Relaxed structures: In0.6875Ga0.3125As/Al0.9375Ga0.0625As0.375Sb0.625 on In0.75Al0.25As(001)

Each layer is strained to the substrate's lattice, and an alloy is one quasirandom cell.

A superlattice of the two layers (Al23As33Ga7In18Sb15), relaxed in r2SCAN:
96
Lattice="8.4584 0 0 0 8.4584 0 0 0 35.6436" pbc="T T T"
In 4.232 4.225 0.633
Ga 4.197 0.007 0.691
In 0.002 4.225 0.692
In 0.029 0.007 0.798
As 6.208 0.016 2.15
As 2.253 0.006 2.216
As 2.134 4.226 2.2
As 6.328 4.214 2.188
In 6.291 2.117 3.75
In 6.293 6.343 3.691
In 2.167 2.134 3.767
In 2.169 6.328 3.752
As 8.453 2.109 5.239
As 8.436 6.353 5.189
As 4.26 6.24 5.334
As 4.234 2.226 5.385
Ga 4.253 4.257 6.8
In 8.432 4.253 6.766
In 4.251 8.441 6.771
In 8.43 8.438 6.758
As 2.214 4.329 8.196
As 6.342 0.002 8.34
As 6.241 4.231 8.282
As 2.11 8.361 8.254
In 2.148 2.122 9.648
Ga 2.151 6.342 9.639
Ga 6.311 6.342 9.645
Ga 6.303 2.118 9.654
As -0.001 6.314 10.92
As 8.354 2.142 11.005
As 4.235 6.424 11.042
As 4.327 2.03 11.128
In 8.434 4.253 12.538
Ga 4.264 8.435 12.507
In 8.425 8.433 12.472
In 4.25 4.25 12.55
As 2.204 8.455 13.882
As 2.109 4.229 14.05
As 6.255 8.43 13.978
As 6.346 4.247 14.104
In 2.13 2.055 15.51
In 2.13 6.399 15.515
In 6.328 2.079 15.563
In 6.328 6.371 15.609
As 0.022 2.075 17.091
As 4.205 2.087 17.117
As 0.032 6.379 17.109
As 4.195 6.367 17.135
Al 0.091 4.224 18.366
Al 4.135 4.223 18.384
Al 0.016 0.001 18.462
Al 4.211 0.001 18.457
As 2.12 0.001 19.807
As 6.335 0 19.783
As 2.114 4.225 19.796
Sb 6.341 4.226 19.845
Al 2.127 2.111 21.146
Al 2.126 6.345 21.144
Al 6.328 1.975 21.261
Al 6.328 6.481 21.259
Sb 0.036 2.068 22.744
Sb 0.034 6.388 22.746
Sb 4.189 2.072 22.808
Sb 4.19 6.384 22.808
Al 0.001 4.226 24.238
Al 4.231 4.227 24.333
Al 0.118 0.001 24.37
Al 4.095 0.001 24.455
As 2.061 -0.001 25.875
Sb 6.379 0 25.86
Sb 2.071 4.229 25.855
Sb 6.392 4.229 25.864
Al 2 2.006 27.318
Al 2.002 6.452 27.318
Ga 6.457 2.111 27.419
Al 6.475 6.347 27.439
As 0.043 2.089 28.837
Sb 4.203 2.083 28.802
As 0.051 6.37 28.845
Sb 4.199 6.376 28.802
Al 0.019 0.003 30.232
Al 0.112 4.226 30.169
Al 4.097 4.23 30.305
Al 4.232 0 30.397
As 6.393 8.458 31.64
As 2.082 0.001 31.655
As 2.076 4.23 31.704
Sb 6.362 4.231 31.674
Al 2.103 2.088 33.028
Al 2.102 6.373 33.034
Al 6.359 1.986 33.105
Al 6.36 6.474 33.11
Sb 4.208 2.005 34.629
Sb 0.025 2.076 34.62
Sb 0.024 6.385 34.631
Sb 4.21 6.456 34.638
